Relaxed structures from a DFT study of interstitial F at the ⟨100⟩ edge dislocation in Mo (Im-3m)

They can include metastable forms and reference structures, such as a clean host or a free molecule. Learned potentials proposed many of the starting structures, and made any amorphous part.

The defect in the dipole's cell (FMo588), relaxed in PBEsol with the first 380 atoms held:
589
Lattice="33.1361 0 0 0.0801 30.9729 2.2131 0 0 8.8525" pbc="T T T"
Mo 2.434 0.115 2.214
Mo 5.752 0.269 2.214
Mo 12.323 0.321 2.215
Mo 9.05 0.395 2.215
Mo 30.522 2.029 2.214
Mo 17.471 2.063 2.214
Mo 0.67 2.172 2.214
Mo 3.99 2.324 2.214
Mo 14.122 2.3 2.215
Mo 7.349 2.524 2.214
Mo 10.694 2.629 2.215
Mo 22.416 4.029 2.215
Mo 25.617 4.036 2.215
Mo 19.206 4.133 2.215
Mo 28.83 4.128 2.214
Mo 15.973 4.303 2.215
Mo 32.056 4.253 2.214
Mo 2.166 4.386 2.214
Mo 5.458 4.538 2.214
Mo 12.685 4.525 2.216
Mo 8.857 4.796 2.215
Mo 24.039 6.228 2.215
Mo 20.884 6.273 2.215
Mo 27.196 6.273 2.215
Mo 17.724 6.394 2.215
Mo 30.359 6.372 2.214
Mo 0.39 6.494 2.215
Mo 3.573 6.622 2.215
Mo 11.289 6.626 2.218
Mo 14.548 6.554 2.215
Mo 6.757 6.777 2.215
Mo 19.416 8.543 2.215
Mo 22.511 8.459 2.215
Mo 25.614 8.457 2.215
Mo 28.721 8.528 2.214
Mo 31.82 8.642 2.214
Mo 16.344 8.687 2.215
Mo 1.76 8.773 2.214
Mo 13.34 8.846 2.216
Mo 4.787 8.926 2.214
Mo 7.712 9.121 2.216
Mo 10.466 9.086 2.216
Mo 21.018 10.728 2.215
Mo 24.078 10.677 2.214
Mo 27.144 10.715 2.214
Mo 30.202 10.817 2.214
Mo 17.98 10.856 2.215
Mo 0.104 10.951 2.214
Mo 14.979 11.032 2.215
Mo 3.113 11.105 2.214
Mo 12.019 11.245 2.215
Mo 6.087 11.284 2.215
Mo 9.059 11.44 2.216
Mo 22.566 12.93 2.214
Mo 25.606 12.921 2.214
Mo 19.54 13.039 2.215
Mo 28.644 13.005 2.214
Mo 31.664 13.139 2.214
Mo 16.539 13.212 2.215
Mo 1.531 13.295 2.214
Mo 13.554 13.409 2.215
Mo 4.524 13.46 2.214
Mo 7.526 13.598 2.215
Mo 10.556 13.59 2.215
Mo 33.128 15.487 2.214
Mo 2.993 15.645 2.214
Mo 15.066 15.583 2.214
Mo 6.005 15.781 2.215
Mo 9.036 15.83 2.215
Mo 12.066 15.757 2.214
Mo 1.456 17.835 2.215
Mo 13.58 17.935 2.214
Mo 4.477 17.969 2.215
Mo 10.555 18.044 2.214
Mo 7.514 18.054 2.215
Mo 2.918 20.157 2.215
Mo 12.102 20.246 2.214
Mo 5.977 20.26 2.215
Mo 9.043 20.297 2.214
Mo 4.4 22.446 2.214
Mo 7.506 22.517 2.214
Mo 10.61 22.515 2.213
Mo 2.761 24.602 2.214
Mo 5.925 24.702 2.214
Mo 9.081 24.747 2.214
Mo 12.236 24.702 2.214
Mo 4.29 26.847 2.214
Mo 7.504 26.938 2.214
Mo 10.705 26.945 2.214
Mo 2.599 28.945 2.214
Mo 5.874 29.08 2.214
Mo 12.366 29.101 2.214
Mo 9.124 29.161 2.214
Mo 0.778 0.038 4.427
Mo 4.091 0.192 4.427
Mo 13.983 0.196 4.428
Mo 7.407 0.346 4.428
Mo 10.68 0.395 4.428
Mo 32.161 2.1 4.427
Mo 2.322 2.247 4.427
Mo 15.801 2.174 4.428
Mo 5.661 2.414 4.427
Mo 12.339 2.514 4.428
Mo 9 2.595 4.428
Mo 20.811 4.069 4.428
Mo 27.222 4.077 4.428
Mo 17.583 4.215 4.428
Mo 30.44 4.188 4.428
Mo 0.538 4.319 4.428
Mo 14.342 4.405 4.428
Mo 3.791 4.456 4.427
Mo 7.144 4.661 4.428
Mo 10.455 4.899 4.429
Mo 22.459 6.238 4.428
Mo 25.615 6.241 4.428
Mo 19.301 6.326 4.428
Mo 28.774 6.317 4.427
Mo 31.938 6.432 4.428
Mo 16.128 6.475 4.428
Mo 1.97 6.557 4.427
Mo 12.932 6.615 4.43
Mo 5.148 6.69 4.428
Mo 8.415 6.878 4.427
Mo 24.06 8.447 4.428
Mo 20.96 8.493 4.428
Mo 27.167 8.486 4.428
Mo 17.872 8.609 4.428
Mo 30.271 8.582 4.427
Mo 0.225 8.705 4.427
Mo 3.281 8.844 4.428
Mo 14.824 8.769 4.429
Mo 11.86 8.926 4.429
Mo 6.259 9.002 4.428
Mo 9.098 9.301 4.43
Mo 22.546 10.692 4.428
Mo 25.611 10.685 4.427
Mo 19.496 10.786 4.428
Mo 28.675 10.76 4.427
Mo 16.474 10.94 4.428
Mo 31.725 10.88 4.427
Mo 1.613 11.026 4.427
Mo 13.495 11.123 4.428
Mo 4.602 11.191 4.428
Mo 7.555 11.398 4.428
Mo 10.557 11.389 4.429
Mo 24.086 12.912 4.427
Mo 21.05 12.973 4.428
Mo 27.127 12.953 4.427
Mo 18.036 13.118 4.428
Mo 30.156 13.068 4.427
Mo 0.031 13.216 4.427
Mo 15.046 13.31 4.428
Mo 3.028 13.378 4.427
Mo 6.022 13.54 4.428
Mo 12.062 13.508 4.428
Mo 9.043 13.622 4.428
Mo 31.628 15.407 4.428
Mo 16.56 15.487 4.427
Mo 1.492 15.567 4.427
Mo 4.498 15.715 4.428
Mo 13.567 15.676 4.427
Mo 7.518 15.821 4.428
Mo 10.553 15.811 4.428
Mo 33.089 17.759 4.428
Mo 2.965 17.906 4.428
Mo 15.084 17.856 4.427
Mo 5.994 18.022 4.428
Mo 12.071 18.002 4.427
Mo 9.035 18.062 4.428
Mo 1.396 20.094 4.428
Mo 4.446 20.214 4.428
Mo 13.624 20.189 4.427
Mo 7.51 20.289 4.427
Mo 10.575 20.283 4.427
Mo 2.85 22.392 4.428
Mo 5.954 22.488 4.427
Mo 9.06 22.527 4.427
Mo 12.161 22.481 4.427
Mo 4.346 24.657 4.427
Mo 7.506 24.734 4.427
Mo 10.661 24.736 4.427
Mo 2.68 26.786 4.427
Mo 5.898 26.898 4.427
Mo 12.31 26.905 4.427
Mo 9.107 26.956 4.427
Mo 0.96 28.874 4.427
Mo 4.24 29.016 4.427
Mo 14.005 29.014 4.428
Mo 7.503 29.132 4.427
Mo 10.745 29.151 4.428
Mo 2.434 0.115 6.641
Mo 5.753 0.269 6.64
Mo 12.323 0.321 6.641
Mo 9.05 0.395 6.641
Mo 30.522 2.029 6.641
Mo 17.471 2.063 6.641
Mo 0.67 2.172 6.641
Mo 3.99 2.324 6.64
Mo 14.122 2.3 6.641
Mo 7.349 2.524 6.641
Mo 10.694 2.629 6.641
Mo 22.416 4.029 6.641
Mo 25.617 4.036 6.641
Mo 19.206 4.133 6.641
Mo 28.83 4.128 6.641
Mo 15.973 4.303 6.641
Mo 32.056 4.253 6.641
Mo 2.166 4.386 6.641
Mo 5.458 4.538 6.64
Mo 12.685 4.525 6.642
Mo 8.857 4.797 6.641
Mo 24.039 6.228 6.641
Mo 20.884 6.273 6.641
Mo 27.196 6.273 6.641
Mo 17.724 6.394 6.641
Mo 30.359 6.372 6.64
Mo 0.39 6.494 6.641
Mo 3.573 6.622 6.641
Mo 11.289 6.626 6.643
Mo 14.548 6.554 6.642
Mo 6.757 6.777 6.641
Mo 19.416 8.543 6.641
Mo 22.511 8.459 6.641
Mo 25.614 8.457 6.641
Mo 28.721 8.528 6.641
Mo 31.82 8.642 6.64
Mo 16.344 8.687 6.642
Mo 1.76 8.773 6.64
Mo 13.34 8.846 6.643
Mo 4.787 8.926 6.641
Mo 7.712 9.121 6.642
Mo 10.466 9.086 6.643
Mo 21.018 10.728 6.641
Mo 24.078 10.677 6.641
Mo 27.144 10.715 6.64
Mo 30.202 10.817 6.64
Mo 17.98 10.856 6.641
Mo 0.104 10.951 6.64
Mo 14.979 11.032 6.641
Mo 3.113 11.105 6.64
Mo 12.019 11.245 6.641
Mo 6.087 11.284 6.641
Mo 9.059 11.44 6.642
Mo 22.566 12.93 6.641
Mo 25.606 12.921 6.64
Mo 19.54 13.039 6.641
Mo 28.644 13.005 6.64
Mo 31.664 13.139 6.64
Mo 16.539 13.212 6.641
Mo 1.531 13.295 6.64
Mo 13.554 13.409 6.641
Mo 4.524 13.46 6.64
Mo 7.526 13.598 6.641
Mo 10.556 13.59 6.641
Mo 33.128 15.487 6.64
Mo 2.993 15.645 6.641
Mo 15.066 15.583 6.64
Mo 6.005 15.781 6.641
Mo 9.036 15.83 6.641
Mo 12.066 15.757 6.641
Mo 1.456 17.835 6.641
Mo 13.58 17.935 6.64
Mo 4.477 17.969 6.641
Mo 10.555 18.044 6.64
Mo 7.514 18.054 6.641
Mo 2.918 20.157 6.641
Mo 12.102 20.246 6.64
Mo 5.977 20.26 6.641
Mo 9.043 20.297 6.64
Mo 4.4 22.446 6.641
Mo 7.506 22.517 6.64
Mo 10.61 22.515 6.64
Mo 2.761 24.602 6.641
Mo 5.925 24.702 6.64
Mo 9.081 24.747 6.64
Mo 12.236 24.702 6.64
Mo 4.29 26.847 6.64
Mo 7.504 26.938 6.64
Mo 10.705 26.945 6.64
Mo 2.599 28.945 6.64
Mo 5.874 29.08 6.64
Mo 12.366 29.101 6.641
Mo 9.124 29.161 6.64
Mo 0.778 0.038 8.854
Mo 4.091 0.192 8.854
Mo 13.983 0.196 8.854
Mo 7.407 0.346 8.854
Mo 10.68 0.395 8.855
Mo 32.161 2.1 8.854
Mo 2.322 2.247 8.854
Mo 15.801 2.174 8.855
Mo 5.661 2.414 8.854
Mo 12.339 2.514 8.855
Mo 9 2.595 8.855
Mo 20.811 4.069 8.854
Mo 27.222 4.077 8.854
Mo 17.583 4.215 8.854
Mo 30.44 4.188 8.854
Mo 0.538 4.319 8.854
Mo 14.341 4.405 8.855
Mo 3.791 4.456 8.854
Mo 7.144 4.661 8.855
Mo 10.456 4.897 8.856
Mo 22.459 6.238 8.855
Mo 25.615 6.241 8.855
Mo 19.301 6.326 8.855
Mo 28.774 6.317 8.854
Mo 31.938 6.432 8.855
Mo 16.128 6.475 8.855
Mo 1.97 6.557 8.854
Mo 12.932 6.615 8.857
Mo 5.148 6.69 8.855
Mo 8.415 6.878 8.854
Mo 24.06 8.447 8.855
Mo 20.96 8.493 8.855
Mo 27.167 8.486 8.854
Mo 17.872 8.609 8.855
Mo 30.271 8.582 8.854
Mo 0.225 8.705 8.854
Mo 3.281 8.844 8.854
Mo 14.824 8.769 8.856
Mo 11.86 8.926 8.856
Mo 6.259 9.002 8.855
Mo 9.098 9.301 8.856
Mo 22.546 10.692 8.854
Mo 25.611 10.685 8.854
Mo 19.496 10.786 8.855
Mo 28.675 10.76 8.854
Mo 16.474 10.94 8.855
Mo 31.725 10.88 8.854
Mo 1.613 11.026 8.854
Mo 13.495 11.123 8.855
Mo 4.602 11.192 8.854
Mo 7.555 11.398 8.854
Mo 10.557 11.389 8.855
Mo 24.086 12.912 8.854
Mo 21.05 12.973 8.854
Mo 27.127 12.953 8.854
Mo 18.036 13.118 8.855
Mo 30.156 13.068 8.854
Mo 0.031 13.216 8.854
Mo 15.046 13.31 8.855
Mo 3.028 13.378 8.854
Mo 6.022 13.54 8.855
Mo 12.062 13.508 8.855
Mo 9.043 13.622 8.855
Mo 31.628 15.407 8.854
Mo 16.56 15.487 8.854
Mo 1.492 15.567 8.854
Mo 4.498 15.715 8.855
Mo 13.567 15.676 8.854
Mo 7.518 15.821 8.855
Mo 10.553 15.811 8.854
Mo 33.089 17.759 8.855
Mo 2.965 17.906 8.854
Mo 15.084 17.856 8.854
Mo 5.994 18.022 8.855
Mo 12.071 18.002 8.854
Mo 9.035 18.062 8.854
Mo 1.396 20.094 8.855
Mo 4.446 20.214 8.854
Mo 13.624 20.189 8.854
Mo 7.51 20.289 8.854
Mo 10.575 20.283 8.854
Mo 2.85 22.392 8.854
Mo 5.954 22.488 8.854
Mo 9.06 22.527 8.854
Mo 12.161 22.481 8.854
Mo 4.346 24.657 8.854
Mo 7.506 24.734 8.854
Mo 10.661 24.736 8.853
Mo 2.68 26.786 8.854
Mo 5.898 26.898 8.854
Mo 12.31 26.905 8.854
Mo 9.107 26.956 8.854
Mo 0.96 28.874 8.854
Mo 4.24 29.016 8.854
Mo 14.005 29.014 8.854
Mo 7.503 29.132 8.854
Mo 10.745 29.151 8.854
Mo 15.669 0.064 2.216
Mo 24.005 1.821 2.212
Mo 20.753 1.896 2.213
Mo 27.249 1.887 2.214
Mo 24.085 15.142 2.215
Mo 21.057 15.218 2.215
Mo 27.117 15.191 2.215
Mo 30.129 15.327 2.214
Mo 18.055 15.389 2.214
Mo 22.569 17.388 2.215
Mo 25.596 17.37 2.215
Mo 28.602 17.509 2.215
Mo 19.569 17.563 2.214
Mo 31.592 17.677 2.215
Mo 16.583 17.763 2.214
Mo 24.08 19.558 2.22
Mo 21.111 19.719 2.216
Mo 27.052 19.676 2.215
Mo 18.144 19.939 2.215
Mo 30.02 19.865 2.215
Mo 33.021 20.023 2.215
Mo 15.14 20.117 2.214
Mo 22.718 21.908 2.223
Mo 25.438 21.879 2.222
Mo 19.804 22.114 2.213
Mo 28.349 22.056 2.214
Mo 31.366 22.2 2.214
Mo 1.303 22.334 2.215
Mo 16.782 22.284 2.214
Mo 13.707 22.431 2.214
Mo 26.383 24.225 2.216
Mo 21.739 24.256 2.213
Mo 29.576 24.346 2.212
Mo 18.555 24.415 2.212
Mo 32.738 24.483 2.215
Mo 15.394 24.58 2.215
Mo 24.048 26.242 2.174
Mo 27.679 26.423 2.222
Mo 20.445 26.465 2.223
Mo 30.95 26.59 2.216
Mo 1.061 26.722 2.215
Mo 17.165 26.673 2.217
Mo 13.921 26.84 2.214
Mo 22.354 28.481 2.213
Mo 25.773 28.461 2.215
Mo 29.126 28.64 2.217
Mo 18.988 28.694 2.216
Mo 32.443 28.802 2.215
Mo 15.652 28.91 2.215
Mo 24.073 30.596 2.204
Mo 20.778 30.703 2.215
Mo 27.36 30.68 2.215
Mo 17.432 30.919 2.215
Mo 30.676 30.855 2.215
Mo 24.069 24.184 3.783
Mo 22.381 1.843 4.426
Mo 25.625 1.84 4.427
Mo 19.11 1.976 4.426
Mo 28.879 1.953 4.427
Mo 24.018 4.022 4.427
Mo 22.568 15.164 4.426
Mo 25.604 15.151 4.426
Mo 19.554 15.296 4.426
Mo 28.624 15.254 4.426
Mo 24.082 17.349 4.424
Mo 27.105 17.427 4.43
Mo 21.063 17.462 4.43
Mo 30.098 17.591 4.427
Mo 18.075 17.661 4.426
Mo 22.585 19.591 4.422
Mo 25.576 19.565 4.421
Mo 19.632 19.838 4.425
Mo 28.532 19.776 4.425
Mo 31.515 19.946 4.428
Mo 16.647 20.032 4.427
Mo 21.281 22.012 4.417
Mo 26.879 21.961 4.416
Mo 29.851 22.12 4.428
Mo 18.3 22.193 4.427
Mo 32.899 22.271 4.427
Mo 15.248 22.364 4.427
Mo 20.172 24.319 4.446
Mo 27.961 24.27 4.449
Mo 31.135 24.416 4.426
Mo 1.177 24.544 4.429
Mo 16.996 24.499 4.427
Mo 13.821 24.648 4.428
Mo 22.258 26.277 4.422
Mo 25.861 26.251 4.424
Mo 29.305 26.505 4.433
Mo 18.813 26.568 4.432
Mo 32.575 26.656 4.428
Mo 15.539 26.759 4.428
Mo 24.065 28.383 4.39
Mo 20.714 28.548 4.433
Mo 27.41 28.513 4.433
Mo 30.782 28.724 4.431
Mo 17.321 28.803 4.431
Mo 22.434 30.629 4.433
Mo 25.712 30.618 4.434
Mo 19.116 30.806 4.428
Mo 29.014 30.769 4.429
Mo 32.336 30.933 4.428
Mo 24.084 21.722 4.482
Mo 24.067 26.217 6.542
Mo 15.669 0.064 6.641
Mo 24.005 1.822 6.638
Mo 20.754 1.895 6.64
Mo 27.248 1.886 6.64
Mo 24.085 15.14 6.64
Mo 21.056 15.213 6.64
Mo 27.118 15.186 6.64
Mo 30.129 15.327 6.641
Mo 18.055 15.389 6.641
Mo 22.567 17.377 6.641
Mo 25.598 17.358 6.641
Mo 28.607 17.502 6.641
Mo 19.564 17.556 6.64
Mo 31.595 17.676 6.641
Mo 16.58 17.761 6.64
Mo 24.079 19.496 6.64
Mo 21.106 19.705 6.643
Mo 27.058 19.657 6.642
Mo 18.145 19.933 6.64
Mo 30.02 19.859 6.64
Mo 33.021 20.024 6.642
Mo 15.14 20.117 6.64
Mo 25.507 21.728 6.642
Mo 22.659 21.775 6.639
Mo 28.365 22.043 6.639
Mo 19.791 22.103 6.638
Mo 31.369 22.203 6.641
Mo 1.303 22.334 6.641
Mo 16.779 22.286 6.64
Mo 13.707 22.43 6.64
Mo 21.743 24.225 6.632
Mo 26.388 24.176 6.637
Mo 29.564 24.345 6.64
Mo 18.567 24.413 6.64
Mo 32.734 24.482 6.641
Mo 15.397 24.579 6.64
Mo 20.489 26.439 6.641
Mo 27.622 26.392 6.642
Mo 30.944 26.586 6.64
Mo 1.062 26.723 6.64
Mo 17.169 26.669 6.64
Mo 13.92 26.841 6.64
Mo 22.412 28.431 6.634
Mo 25.716 28.414 6.636
Mo 29.103 28.631 6.642
Mo 19.008 28.686 6.641
Mo 32.442 28.8 6.64
Mo 15.653 28.909 6.641
Mo 24.073 30.588 6.635
Mo 20.78 30.702 6.641
Mo 27.359 30.68 6.641
Mo 17.434 30.917 6.641
Mo 30.674 30.853 6.641
F 24.075 24.225 7.306
Mo 24.082 21.662 8.821
Mo 20.163 24.321 8.839
Mo 27.968 24.27 8.836
Mo 22.434 30.625 8.843
Mo 25.712 30.614 8.844
Mo 22.381 1.84 8.852
Mo 25.625 1.837 8.853
Mo 19.109 1.978 8.854
Mo 28.88 1.955 8.855
Mo 24.017 4.023 8.854
Mo 25.604 15.149 8.855
Mo 22.568 15.162 8.856
Mo 19.554 15.297 8.856
Mo 28.625 15.254 8.855
Mo 24.082 17.348 8.859
Mo 27.106 17.423 8.852
Mo 21.061 17.459 8.852
Mo 30.097 17.592 8.856
Mo 18.075 17.661 8.855
Mo 22.58 19.583 8.861
Mo 25.581 19.558 8.863
Mo 19.632 19.839 8.856
Mo 28.532 19.779 8.856
Mo 31.515 19.947 8.854
Mo 16.648 20.032 8.853
Mo 21.288 22.017 8.858
Mo 26.873 21.969 8.862
Mo 29.848 22.12 8.853
Mo 18.302 22.193 8.852
Mo 32.898 22.271 8.855
Mo 15.249 22.365 8.854
Mo 31.138 24.417 8.857
Mo 1.177 24.544 8.853
Mo 16.993 24.5 8.856
Mo 13.821 24.648 8.852
Mo 22.152 26.326 8.865
Mo 25.972 26.299 8.872
Mo 29.316 26.506 8.851
Mo 18.803 26.57 8.851
Mo 32.577 26.657 8.854
Mo 15.538 26.759 8.854
Mo 24.066 28.354 8.852
Mo 27.425 28.519 8.851
Mo 20.698 28.554 8.85
Mo 30.783 28.724 8.852
Mo 17.321 28.803 8.852
Mo 19.113 30.809 8.853
Mo 29.017 30.771 8.853
Mo 32.336 30.933 8.853
Mo 24.068 24.174 9.584
